Relaxed structures from a DFT study of H at the (10-13)[1-210] symmetric tilt grain boundary in hcp Ru

They can include metastable forms and reference structures, such as a clean host or a free molecule. Learned potentials proposed many of the starting structures, and made any amorphous part.

A periodic cell (HRu132), relaxed in r2SCAN with the first 18 atoms held:
133
Lattice="8.1123 0 0 4.0562 8.2173 0 0 0 26.9493" pbc="T T T"
Ru 2.028 3.546 0
Ru 4.732 3.546 0
Ru 7.436 3.546 0
Ru 4.732 7.315 0
Ru 7.436 7.315 0
Ru 10.14 7.315 0
Ru 2.028 1.068 1.256
Ru 4.732 1.068 1.256
Ru 7.436 1.068 1.256
Ru 3.38 5.482 1.331
Ru 6.084 5.482 1.331
Ru 8.788 5.482 1.331
Ru 3.38 5.482 25.618
Ru 6.084 5.482 25.618
Ru 8.788 5.482 25.618
Ru 2.028 1.068 25.694
Ru 4.732 1.068 25.694
Ru 7.436 1.068 25.694
Ru 3.378 3.079 2.322
Ru 6.082 3.079 2.322
Ru 8.786 3.079 2.322
Ru 4.732 7.537 2.618
Ru 7.436 7.537 2.618
Ru 10.14 7.537 2.617
Ru 4.731 5.096 3.574
Ru 7.435 5.096 3.574
Ru 10.139 5.096 3.574
Ru 2.028 1.341 3.838
Ru 4.732 1.34 3.839
Ru 7.436 1.34 3.839
Ru 6.083 7.102 4.816
Ru 8.787 7.102 4.816
Ru 11.491 7.102 4.816
Ru 3.381 3.336 4.997
Ru 6.085 3.336 4.998
Ru 8.789 3.336 4.997
Ru 0.675 0.892 6.029
Ru 3.379 0.892 6.029
Ru 6.083 0.892 6.029
Ru 4.732 5.327 6.225
Ru 7.436 5.327 6.225
Ru 10.141 5.327 6.225
Ru 2.028 2.889 7.244
Ru 4.732 2.889 7.244
Ru 7.436 2.889 7.244
Ru 6.085 7.326 7.437
Ru 8.79 7.325 7.438
Ru 11.493 7.325 7.438
Ru 3.379 4.881 8.469
Ru 6.084 4.881 8.471
Ru 8.788 4.881 8.469
Ru 0.677 1.115 8.65
Ru 3.382 1.115 8.65
Ru 6.085 1.116 8.651
Ru 4.731 6.876 9.627
Ru 7.437 6.876 9.627
Ru 10.14 6.878 9.632
Ru 2.029 3.12 9.895
Ru 4.733 3.119 9.898
Ru 7.437 3.119 9.898
Ru 2.028 0.685 10.849
Ru 4.734 0.68 10.853
Ru 7.435 0.68 10.853
Ru 3.381 5.137 11.145
Ru 6.086 5.136 11.135
Ru 8.792 5.137 11.145
Ru 3.378 2.734 12.14
Ru 6.083 2.735 12.14
Ru 8.789 2.734 12.139
Ru 10.142 7.147 12.218
Ru 4.726 7.16 12.2
Ru 7.445 7.16 12.2
Ru 2.029 0.898 13.469
Ru 4.729 0.889 13.473
Ru 7.443 0.889 13.473
Ru 4.711 4.659 13.462
Ru 7.452 4.658 13.462
Ru 10.138 4.668 13.475
H 6.083 5.889 13.999
Ru 4.712 7.168 14.743
Ru 7.455 7.167 14.743
Ru 10.14 7.151 14.735
Ru 3.379 2.732 14.809
Ru 6.084 2.725 14.808
Ru 8.79 2.732 14.809
Ru 3.374 5.136 15.803
Ru 6.086 5.126 15.837
Ru 8.797 5.136 15.803
Ru 2.028 0.688 16.097
Ru 4.735 0.686 16.099
Ru 7.433 0.687 16.099
Ru 2.028 3.12 17.053
Ru 4.732 3.121 17.053
Ru 7.437 3.121 17.053
Ru 4.729 6.877 17.321
Ru 7.439 6.877 17.321
Ru 10.14 6.879 17.32
Ru 0.677 1.116 18.299
Ru 3.38 1.116 18.299
Ru 6.084 1.117 18.3
Ru 3.378 4.881 18.481
Ru 6.083 4.88 18.481
Ru 8.788 4.881 18.481
Ru 6.085 7.326 19.512
Ru 8.789 7.326 19.511
Ru 11.493 7.326 19.511
Ru 2.028 2.889 19.706
Ru 4.732 2.889 19.705
Ru 7.437 2.889 19.705
Ru 4.732 5.328 20.724
Ru 7.436 5.328 20.724
Ru 10.14 5.328 20.724
Ru 0.675 0.891 20.922
Ru 3.379 0.891 20.922
Ru 6.083 0.892 20.922
Ru 3.381 3.337 21.951
Ru 6.085 3.338 21.951
Ru 8.789 3.337 21.951
Ru 6.084 7.102 22.134
Ru 8.788 7.102 22.134
Ru 11.492 7.102 22.134
Ru 2.028 1.342 23.112
Ru 4.732 1.341 23.112
Ru 7.436 1.341 23.112
Ru 4.732 5.097 23.376
Ru 7.436 5.097 23.376
Ru 10.14 5.098 23.377
Ru 4.732 7.537 24.332
Ru 7.436 7.537 24.332
Ru 10.14 7.537 24.332
Ru 3.378 3.079 24.628
Ru 6.082 3.08 24.628
Ru 8.786 3.08 24.628

A periodic cell (HRu132), relaxed in r2SCAN with the first 18 atoms held:
133
Lattice="8.1123 0 0 4.0562 8.2173 0 0 0 26.9493" pbc="T T T"
Ru 2.028 3.546 0
Ru 4.732 3.546 0
Ru 7.436 3.546 0
Ru 4.732 7.315 0
Ru 7.436 7.315 0
Ru 10.14 7.315 0
Ru 2.028 1.068 1.256
Ru 4.732 1.068 1.256
Ru 7.436 1.068 1.256
Ru 3.38 5.482 1.331
Ru 6.084 5.482 1.331
Ru 8.788 5.482 1.331
Ru 3.38 5.482 25.618
Ru 6.084 5.482 25.618
Ru 8.788 5.482 25.618
Ru 2.028 1.068 25.694
Ru 4.732 1.068 25.694
Ru 7.436 1.068 25.694
Ru 3.378 3.079 2.322
Ru 6.082 3.079 2.322
Ru 8.786 3.079 2.322
Ru 4.732 7.537 2.617
Ru 7.436 7.538 2.617
Ru 10.14 7.537 2.617
Ru 4.731 5.098 3.573
Ru 7.435 5.098 3.573
Ru 10.14 5.098 3.573
Ru 2.028 1.342 3.837
Ru 4.732 1.342 3.837
Ru 7.437 1.341 3.839
Ru 6.083 7.103 4.815
Ru 8.787 7.103 4.815
Ru 11.491 7.103 4.815
Ru 3.381 3.337 4.997
Ru 6.085 3.337 4.997
Ru 8.789 3.337 4.997
Ru 0.676 0.893 6.03
Ru 3.379 0.892 6.03
Ru 6.083 0.893 6.03
Ru 4.732 5.329 6.224
Ru 7.437 5.328 6.224
Ru 10.141 5.329 6.224
Ru 2.029 2.892 7.242
Ru 4.731 2.892 7.242
Ru 7.436 2.89 7.243
Ru 6.085 7.326 7.437
Ru 8.789 7.326 7.437
Ru 11.494 7.327 7.436
Ru 3.38 4.884 8.468
Ru 6.08 4.882 8.464
Ru 8.791 4.882 8.465
Ru 0.678 1.119 8.653
Ru 3.382 1.115 8.654
Ru 6.086 1.119 8.653
Ru 4.729 6.885 9.629
Ru 7.436 6.883 9.631
Ru 10.143 6.885 9.629
Ru 2.037 3.122 9.892
Ru 4.726 3.122 9.892
Ru 7.437 3.107 9.873
Ru 2.028 0.687 10.857
Ru 4.734 0.687 10.857
Ru 7.437 0.673 10.856
Ru 6.058 5.169 11.129
Ru 8.819 5.168 11.129
Ru 3.382 5.143 11.152
H 7.438 3.983 11.735
Ru 3.379 2.736 12.145
Ru 6.054 2.711 12.151
Ru 8.817 2.71 12.15
Ru 4.734 7.15 12.221
Ru 10.141 7.149 12.221
Ru 7.438 7.162 12.219
Ru 2.031 0.892 13.483
Ru 4.731 0.892 13.483
Ru 7.437 0.899 13.482
Ru 4.718 4.676 13.489
Ru 7.433 4.694 13.536
Ru 10.149 4.676 13.489
Ru 4.73 7.148 14.736
Ru 7.437 7.144 14.736
Ru 10.142 7.149 14.735
Ru 3.38 2.734 14.815
Ru 6.08 2.735 14.815
Ru 8.792 2.735 14.814
Ru 3.381 5.135 15.805
Ru 6.082 5.133 15.807
Ru 8.793 5.133 15.806
Ru 2.028 0.677 16.1
Ru 4.732 0.677 16.101
Ru 7.436 0.68 16.099
Ru 2.029 3.118 17.055
Ru 4.732 3.118 17.055
Ru 7.437 3.119 17.055
Ru 4.731 6.876 17.321
Ru 7.436 6.876 17.323
Ru 10.14 6.876 17.32
Ru 0.676 1.116 18.3
Ru 3.38 1.115 18.3
Ru 6.085 1.116 18.3
Ru 3.379 4.88 18.482
Ru 6.083 4.879 18.482
Ru 8.788 4.879 18.482
Ru 6.084 7.325 19.512
Ru 8.789 7.325 19.512
Ru 11.493 7.325 19.511
Ru 2.028 2.888 19.707
Ru 4.732 2.888 19.707
Ru 7.436 2.889 19.707
Ru 4.732 5.327 20.726
Ru 7.436 5.328 20.727
Ru 10.14 5.327 20.726
Ru 0.675 0.891 20.921
Ru 3.379 0.891 20.922
Ru 6.083 0.891 20.921
Ru 3.381 3.336 21.952
Ru 6.085 3.337 21.953
Ru 8.789 3.337 21.952
Ru 6.083 7.101 22.133
Ru 8.788 7.101 22.133
Ru 11.492 7.101 22.133
Ru 2.028 1.34 23.111
Ru 4.732 1.34 23.111
Ru 7.436 1.341 23.111
Ru 4.731 5.096 23.377
Ru 7.436 5.096 23.377
Ru 10.14 5.096 23.377
Ru 4.732 7.537 24.332
Ru 7.436 7.537 24.332
Ru 10.14 7.537 24.332
Ru 3.378 3.08 24.629
Ru 6.082 3.08 24.629
Ru 8.786 3.08 24.629

A periodic cell (HRu132), relaxed in r2SCAN with the first 18 atoms held:
133
Lattice="8.1123 0 0 4.0562 8.2173 0 0 0 26.9493" pbc="T T T"
Ru 2.028 3.546 0
Ru 4.732 3.546 0
Ru 7.436 3.546 0
Ru 4.732 7.315 0
Ru 7.436 7.315 0
Ru 10.14 7.315 0
Ru 2.028 1.068 1.256
Ru 4.732 1.068 1.256
Ru 7.436 1.068 1.256
Ru 3.38 5.482 1.331
Ru 6.084 5.482 1.331
Ru 8.788 5.482 1.331
Ru 3.38 5.482 25.618
Ru 6.084 5.482 25.618
Ru 8.788 5.482 25.618
Ru 2.028 1.068 25.694
Ru 4.732 1.068 25.694
Ru 7.436 1.068 25.694
Ru 3.378 3.079 2.321
Ru 6.082 3.079 2.32
Ru 8.786 3.079 2.321
Ru 4.732 7.537 2.617
Ru 7.436 7.537 2.617
Ru 10.14 7.537 2.617
Ru 4.732 5.097 3.573
Ru 7.435 5.097 3.573
Ru 10.139 5.096 3.573
Ru 2.028 1.341 3.839
Ru 4.732 1.34 3.839
Ru 7.437 1.34 3.839
Ru 6.083 7.102 4.817
Ru 8.786 7.101 4.816
Ru 11.492 7.101 4.816
Ru 3.381 3.336 4.996
Ru 6.085 3.335 4.997
Ru 8.789 3.336 4.996
Ru 0.674 0.892 6.032
Ru 3.38 0.892 6.032
Ru 6.083 0.89 6.029
Ru 4.734 5.328 6.223
Ru 7.434 5.328 6.223
Ru 10.14 5.325 6.219
Ru 2.028 2.885 7.238
Ru 4.732 2.891 7.245
Ru 7.436 2.892 7.245
Ru 6.085 7.327 7.439
Ru 8.785 7.327 7.437
Ru 11.497 7.327 7.438
Ru 3.402 4.88 8.448
Ru 8.765 4.881 8.448
Ru 6.084 4.881 8.475
Ru 0.679 1.117 8.655
Ru 3.38 1.117 8.655
Ru 6.086 1.123 8.652
Ru 4.739 6.883 9.635
Ru 7.429 6.883 9.635
Ru 10.14 6.921 9.63
H 10.142 4.992 9.848
Ru 2.029 3.076 9.903
Ru 4.74 3.116 9.902
Ru 7.43 3.116 9.902
Ru 2.028 0.671 10.865
Ru 4.734 0.681 10.861
Ru 7.435 0.681 10.861
Ru 3.408 5.142 11.188
Ru 6.086 5.14 11.157
Ru 8.764 5.141 11.189
Ru 3.383 2.732 12.152
Ru 6.083 2.735 12.15
Ru 8.784 2.732 12.152
Ru 4.733 7.148 12.227
Ru 7.439 7.149 12.227
Ru 10.142 7.156 12.233
Ru 2.029 0.908 13.486
Ru 4.733 0.902 13.48
Ru 7.438 0.902 13.48
Ru 4.729 4.672 13.486
Ru 7.434 4.672 13.486
Ru 10.138 4.674 13.492
Ru 7.436 7.15 14.737
Ru 10.141 7.148 14.736
Ru 4.733 7.15 14.738
Ru 3.38 2.736 14.815
Ru 6.084 2.736 14.812
Ru 8.788 2.736 14.815
Ru 3.383 5.138 15.805
Ru 6.086 5.139 15.808
Ru 8.788 5.138 15.805
Ru 2.028 0.682 16.099
Ru 4.733 0.68 16.1
Ru 7.436 0.68 16.1
Ru 2.029 3.122 17.058
Ru 4.733 3.121 17.055
Ru 7.437 3.121 17.055
Ru 4.732 6.877 17.32
Ru 7.436 6.877 17.321
Ru 10.14 6.877 17.321
Ru 0.676 1.117 18.299
Ru 3.381 1.117 18.299
Ru 6.085 1.116 18.299
Ru 3.379 4.881 18.481
Ru 6.083 4.881 18.481
Ru 8.787 4.881 18.481
Ru 6.085 7.326 19.511
Ru 8.789 7.326 19.511
Ru 11.493 7.326 19.511
Ru 2.028 2.89 19.707
Ru 4.732 2.89 19.707
Ru 7.436 2.89 19.707
Ru 4.732 5.328 20.725
Ru 7.436 5.328 20.725
Ru 10.14 5.328 20.726
Ru 0.675 0.892 20.921
Ru 3.379 0.892 20.921
Ru 6.083 0.892 20.921
Ru 3.381 3.337 21.952
Ru 6.085 3.337 21.952
Ru 8.789 3.337 21.952
Ru 6.084 7.101 22.133
Ru 8.788 7.101 22.133
Ru 11.492 7.101 22.133
Ru 2.028 1.341 23.112
Ru 4.732 1.341 23.112
Ru 7.436 1.341 23.112
Ru 4.732 5.097 23.377
Ru 7.436 5.097 23.377
Ru 10.14 5.097 23.377
Ru 4.732 7.537 24.332
Ru 7.436 7.537 24.332
Ru 10.14 7.537 24.332
Ru 3.378 3.08 24.628
Ru 6.082 3.08 24.628
Ru 8.786 3.08 24.628

A periodic cell (HRu132), relaxed in r2SCAN with the first 18 atoms held:
133
Lattice="8.1123 0 0 4.0562 8.2173 0 0 0 26.9493" pbc="T T T"
Ru 2.028 3.546 0
Ru 4.732 3.546 0
Ru 7.436 3.546 0
Ru 4.732 7.315 0
Ru 7.436 7.315 0
Ru 10.14 7.315 0
Ru 2.028 1.068 1.256
Ru 4.732 1.068 1.256
Ru 7.436 1.068 1.256
Ru 3.38 5.482 1.331
Ru 6.084 5.482 1.331
Ru 8.788 5.482 1.331
Ru 3.38 5.482 25.618
Ru 6.084 5.482 25.618
Ru 8.788 5.482 25.618
Ru 2.028 1.068 25.694
Ru 4.732 1.068 25.694
Ru 7.436 1.068 25.694
Ru 3.378 3.079 2.322
Ru 6.082 3.079 2.322
Ru 8.786 3.079 2.322
Ru 4.732 7.537 2.617
Ru 7.436 7.537 2.618
Ru 10.14 7.537 2.618
Ru 4.731 5.097 3.574
Ru 7.435 5.097 3.574
Ru 10.139 5.097 3.574
Ru 2.028 1.34 3.839
Ru 4.732 1.341 3.838
Ru 7.436 1.34 3.839
Ru 6.083 7.102 4.816
Ru 8.787 7.102 4.816
Ru 11.491 7.102 4.816
Ru 3.38 3.336 4.997
Ru 6.085 3.336 4.997
Ru 8.789 3.336 4.998
Ru 0.675 0.892 6.029
Ru 3.379 0.892 6.029
Ru 6.083 0.892 6.029
Ru 4.732 5.327 6.225
Ru 7.437 5.327 6.225
Ru 10.141 5.327 6.225
Ru 2.028 2.889 7.244
Ru 4.732 2.89 7.244
Ru 7.436 2.89 7.244
Ru 6.085 7.325 7.438
Ru 8.789 7.326 7.437
Ru 11.494 7.325 7.438
Ru 3.38 4.881 8.469
Ru 6.083 4.881 8.469
Ru 8.788 4.881 8.471
Ru 0.677 1.116 8.651
Ru 3.381 1.116 8.65
Ru 6.086 1.116 8.65
Ru 4.732 6.878 9.632
Ru 7.435 6.876 9.627
Ru 10.141 6.876 9.627
Ru 2.029 3.119 9.897
Ru 4.733 3.12 9.895
Ru 7.437 3.119 9.898
Ru 4.733 0.685 10.849
Ru 2.027 0.68 10.853
Ru 7.439 0.68 10.853
Ru 3.384 5.137 11.145
Ru 6.085 5.137 11.145
Ru 8.79 5.136 11.134
Ru 3.381 2.734 12.139
Ru 6.082 2.734 12.14
Ru 8.788 2.735 12.139
Ru 4.734 7.147 12.218
Ru 7.43 7.16 12.2
Ru 10.149 7.16 12.2
Ru 2.035 0.889 13.474
Ru 4.734 0.898 13.469
Ru 7.433 0.89 13.473
Ru 4.729 4.668 13.474
Ru 7.415 4.659 13.461
Ru 10.157 4.658 13.462
H 8.787 5.89 14.003
Ru 4.732 7.151 14.735
Ru 7.417 7.168 14.743
Ru 10.16 7.168 14.743
Ru 3.382 2.732 14.809
Ru 6.083 2.732 14.809
Ru 8.788 2.726 14.808
Ru 3.389 5.137 15.803
Ru 6.078 5.136 15.803
Ru 8.79 5.126 15.837
Ru 2.025 0.687 16.099
Ru 4.732 0.688 16.097
Ru 7.439 0.687 16.099
Ru 2.029 3.121 17.053
Ru 4.733 3.121 17.053
Ru 7.436 3.121 17.053
Ru 4.732 6.879 17.32
Ru 7.433 6.877 17.321
Ru 10.143 6.877 17.321
Ru 0.676 1.118 18.3
Ru 3.381 1.116 18.299
Ru 6.084 1.116 18.299
Ru 3.38 4.882 18.481
Ru 6.082 4.882 18.481
Ru 8.788 4.88 18.481
Ru 6.085 7.326 19.511
Ru 8.789 7.327 19.512
Ru 11.493 7.326 19.511
Ru 2.029 2.89 19.706
Ru 4.732 2.89 19.706
Ru 7.436 2.89 19.705
Ru 4.732 5.329 20.724
Ru 7.436 5.329 20.724
Ru 10.14 5.328 20.724
Ru 0.675 0.892 20.922
Ru 3.379 0.891 20.922
Ru 6.083 0.892 20.922
Ru 3.381 3.337 21.951
Ru 6.085 3.337 21.951
Ru 8.789 3.338 21.951
Ru 6.084 7.102 22.134
Ru 8.788 7.102 22.134
Ru 11.492 7.102 22.134
Ru 2.028 1.342 23.112
Ru 4.732 1.342 23.112
Ru 7.436 1.342 23.112
Ru 4.732 5.098 23.377
Ru 7.436 5.097 23.376
Ru 10.14 5.097 23.376
Ru 4.732 7.537 24.332
Ru 7.436 7.537 24.332
Ru 10.14 7.537 24.332
Ru 3.378 3.08 24.628
Ru 6.082 3.08 24.628
Ru 8.786 3.08 24.628

A periodic cell (HRu132), relaxed in r2SCAN with the first 18 atoms held:
133
Lattice="8.1123 0 0 4.0562 8.2173 0 0 0 26.9493" pbc="T T T"
Ru 2.028 3.546 0
Ru 4.732 3.546 0
Ru 7.436 3.546 0
Ru 4.732 7.315 0
Ru 7.436 7.315 0
Ru 10.14 7.315 0
Ru 2.028 1.068 1.256
Ru 4.732 1.068 1.256
Ru 7.436 1.068 1.256
Ru 3.38 5.482 1.331
Ru 6.084 5.482 1.331
Ru 8.788 5.482 1.331
Ru 3.38 5.482 25.618
Ru 6.084 5.482 25.618
Ru 8.788 5.482 25.618
Ru 2.028 1.068 25.694
Ru 4.732 1.068 25.694
Ru 7.436 1.068 25.694
Ru 3.378 3.079 2.321
Ru 6.082 3.079 2.321
Ru 8.786 3.079 2.321
Ru 4.732 7.537 2.617
Ru 7.436 7.536 2.617
Ru 10.141 7.537 2.617
Ru 4.731 5.097 3.572
Ru 7.435 5.097 3.573
Ru 10.14 5.097 3.572
Ru 2.028 1.341 3.838
Ru 4.732 1.341 3.838
Ru 7.436 1.34 3.838
Ru 6.083 7.102 4.815
Ru 8.787 7.102 4.814
Ru 11.491 7.102 4.815
Ru 3.381 3.336 4.997
Ru 6.085 3.336 4.996
Ru 8.789 3.336 4.996
Ru 0.675 0.892 6.029
Ru 3.379 0.891 6.028
Ru 6.083 0.892 6.029
Ru 4.732 5.328 6.223
Ru 7.437 5.327 6.224
Ru 10.141 5.328 6.223
Ru 2.029 2.889 7.241
Ru 4.732 2.889 7.241
Ru 7.436 2.889 7.242
Ru 6.085 7.325 7.436
Ru 8.79 7.325 7.436
Ru 11.494 7.326 7.437
Ru 3.38 4.883 8.467
Ru 6.083 4.881 8.466
Ru 8.789 4.88 8.466
Ru 0.678 1.115 8.648
Ru 6.086 1.115 8.648
Ru 3.382 1.114 8.651
Ru 4.734 6.877 9.63
Ru 7.436 6.873 9.628
Ru 10.139 6.877 9.63
Ru 2.033 3.122 9.889
Ru 4.73 3.122 9.889
Ru 7.437 3.117 9.89
Ru 7.437 0.677 10.844
Ru 2.028 0.686 10.852
Ru 4.734 0.686 10.852
Ru 3.382 5.138 11.145
Ru 6.084 5.14 11.137
Ru 8.793 5.14 11.137
Ru 3.38 2.735 12.141
Ru 6.056 2.733 12.113
Ru 8.816 2.733 12.113
Ru 7.438 7.15 12.21
Ru 4.733 7.151 12.212
Ru 10.144 7.151 12.212
Ru 7.438 0.849 13.475
Ru 2.04 0.88 13.475
Ru 4.723 0.881 13.475
H 7.437 2.831 13.474
Ru 4.719 4.68 13.475
Ru 7.433 4.733 13.475
Ru 10.148 4.68 13.475
Ru 4.731 7.151 14.738
Ru 7.437 7.15 14.74
Ru 10.143 7.152 14.738
Ru 3.381 2.734 14.809
Ru 6.057 2.732 14.838
Ru 8.816 2.732 14.838
Ru 3.382 5.138 15.804
Ru 6.083 5.139 15.812
Ru 8.793 5.14 15.812
Ru 2.027 0.685 16.099
Ru 4.734 0.685 16.099
Ru 7.437 0.676 16.106
Ru 2.033 3.122 17.06
Ru 4.729 3.122 17.06
Ru 7.437 3.117 17.059
Ru 4.734 6.876 17.319
Ru 7.436 6.873 17.322
Ru 10.139 6.875 17.319
Ru 0.677 1.116 18.302
Ru 3.381 1.114 18.299
Ru 6.085 1.115 18.302
Ru 3.38 4.882 18.483
Ru 6.083 4.88 18.484
Ru 8.788 4.88 18.484
Ru 6.085 7.325 19.513
Ru 8.789 7.325 19.513
Ru 11.493 7.326 19.512
Ru 2.029 2.889 19.709
Ru 4.732 2.889 19.709
Ru 7.436 2.888 19.708
Ru 4.732 5.328 20.727
Ru 7.436 5.327 20.726
Ru 10.14 5.328 20.727
Ru 0.675 0.891 20.922
Ru 3.379 0.89 20.922
Ru 6.083 0.891 20.922
Ru 3.381 3.337 21.952
Ru 6.085 3.337 21.953
Ru 8.789 3.337 21.953
Ru 6.084 7.102 22.135
Ru 8.788 7.102 22.135
Ru 11.492 7.101 22.135
Ru 2.028 1.341 23.112
Ru 4.732 1.341 23.112
Ru 7.436 1.341 23.112
Ru 4.732 5.097 23.378
Ru 7.436 5.097 23.377
Ru 10.14 5.097 23.377
Ru 4.732 7.537 24.333
Ru 7.436 7.537 24.332
Ru 10.14 7.537 24.333
Ru 3.378 3.079 24.629
Ru 6.082 3.079 24.629
Ru 8.786 3.079 24.629

A periodic cell (HRu131), relaxed in r2SCAN with the first 18 atoms held:
132
Lattice="8.1123 0 0 4.0562 8.2173 0 0 0 26.9493" pbc="T T T"
Ru 2.028 3.546 0
Ru 4.732 3.546 0
Ru 7.436 3.546 0
Ru 4.732 7.315 0
Ru 7.436 7.315 0
Ru 10.14 7.315 0
Ru 2.028 1.068 1.256
Ru 4.732 1.068 1.256
Ru 7.436 1.068 1.256
Ru 3.38 5.482 1.331
Ru 6.084 5.482 1.331
Ru 8.788 5.482 1.331
Ru 3.38 5.482 25.618
Ru 6.084 5.482 25.618
Ru 8.788 5.482 25.618
Ru 2.028 1.068 25.694
Ru 4.732 1.068 25.694
Ru 7.436 1.068 25.694
Ru 3.378 3.084 2.326
Ru 6.081 3.081 2.328
Ru 8.787 3.081 2.327
Ru 4.731 7.542 2.623
Ru 7.436 7.541 2.624
Ru 10.141 7.542 2.623
Ru 4.73 5.105 3.575
Ru 7.435 5.102 3.578
Ru 10.14 5.105 3.575
Ru 7.436 1.346 3.848
Ru 2.029 1.351 3.845
Ru 4.731 1.35 3.844
Ru 6.083 7.111 4.828
Ru 8.786 7.111 4.828
Ru 11.49 7.109 4.829
Ru 3.38 3.338 5.018
Ru 6.084 3.346 5.004
Ru 8.788 3.346 5.003
Ru 3.379 0.9 6.048
Ru 0.676 0.896 6.052
Ru 6.081 0.896 6.052
Ru 4.733 5.343 6.235
Ru 7.436 5.337 6.239
Ru 10.138 5.343 6.235
Ru 7.436 2.902 7.247
Ru 2.025 2.913 7.256
Ru 4.733 2.912 7.256
Ru 6.095 7.339 7.46
Ru 8.779 7.34 7.46
Ru 11.492 7.333 7.46
Ru 3.379 4.893 8.485
Ru 6.089 4.898 8.482
Ru 8.781 4.898 8.483
Ru 0.683 1.131 8.67
Ru 3.38 1.134 8.675
Ru 6.078 1.129 8.669
Ru 4.743 6.894 9.648
Ru 10.127 6.894 9.649
Ru 7.435 6.933 9.724
Ru 7.436 3.135 9.906
Ru 2.013 3.151 9.912
Ru 4.748 3.151 9.911
Ru 2.033 0.682 10.85
Ru 4.727 0.681 10.85
Ru 7.435 0.704 10.856
Ru 3.381 5.134 11.149
Ru 6.09 5.159 11.157
Ru 8.784 5.16 11.158
Ru 3.379 2.732 12.148
Ru 6.092 2.749 12.145
Ru 8.777 2.749 12.144
Ru 4.686 7.143 12.226
Ru 10.19 7.141 12.227
H 7.435 7.965 12.996
Ru 2.004 0.91 13.453
Ru 4.754 0.91 13.453
Ru 7.436 0.909 13.467
Ru 4.734 4.682 13.465
Ru 7.432 4.657 13.506
Ru 10.131 4.682 13.466
Ru 7.437 7.101 14.642
Ru 4.722 7.138 14.721
Ru 10.15 7.138 14.72
Ru 3.379 2.717 14.798
Ru 6.075 2.722 14.796
Ru 8.796 2.722 14.795
Ru 3.381 5.124 15.792
Ru 6.081 5.128 15.782
Ru 8.791 5.128 15.782
Ru 2.032 0.664 16.069
Ru 4.727 0.664 16.069
Ru 7.436 0.679 16.089
Ru 2.028 3.109 17.043
Ru 4.731 3.109 17.043
Ru 7.436 3.114 17.037
Ru 7.435 6.875 17.248
Ru 4.729 6.873 17.306
Ru 10.142 6.874 17.306
Ru 0.681 1.109 18.28
Ru 3.38 1.113 18.278
Ru 6.079 1.109 18.28
Ru 3.378 4.875 18.468
Ru 6.086 4.875 18.46
Ru 8.783 4.875 18.46
Ru 6.09 7.318 19.488
Ru 8.783 7.318 19.488
Ru 11.493 7.32 19.497
Ru 2.027 2.885 19.694
Ru 4.732 2.885 19.694
Ru 7.435 2.885 19.695
Ru 4.732 5.326 20.714
Ru 7.435 5.324 20.71
Ru 10.138 5.325 20.713
Ru 0.675 0.887 20.908
Ru 3.379 0.888 20.905
Ru 6.082 0.887 20.909
Ru 3.38 3.335 21.943
Ru 6.085 3.333 21.942
Ru 8.788 3.333 21.942
Ru 6.084 7.098 22.12
Ru 8.787 7.098 22.12
Ru 11.491 7.098 22.123
Ru 2.028 1.337 23.104
Ru 4.731 1.338 23.104
Ru 7.436 1.338 23.104
Ru 4.732 5.095 23.37
Ru 7.435 5.095 23.37
Ru 10.139 5.095 23.37
Ru 4.732 7.537 24.327
Ru 7.436 7.536 24.326
Ru 10.139 7.537 24.328
Ru 3.378 3.079 24.622
Ru 6.082 3.079 24.624
Ru 8.787 3.079 24.624
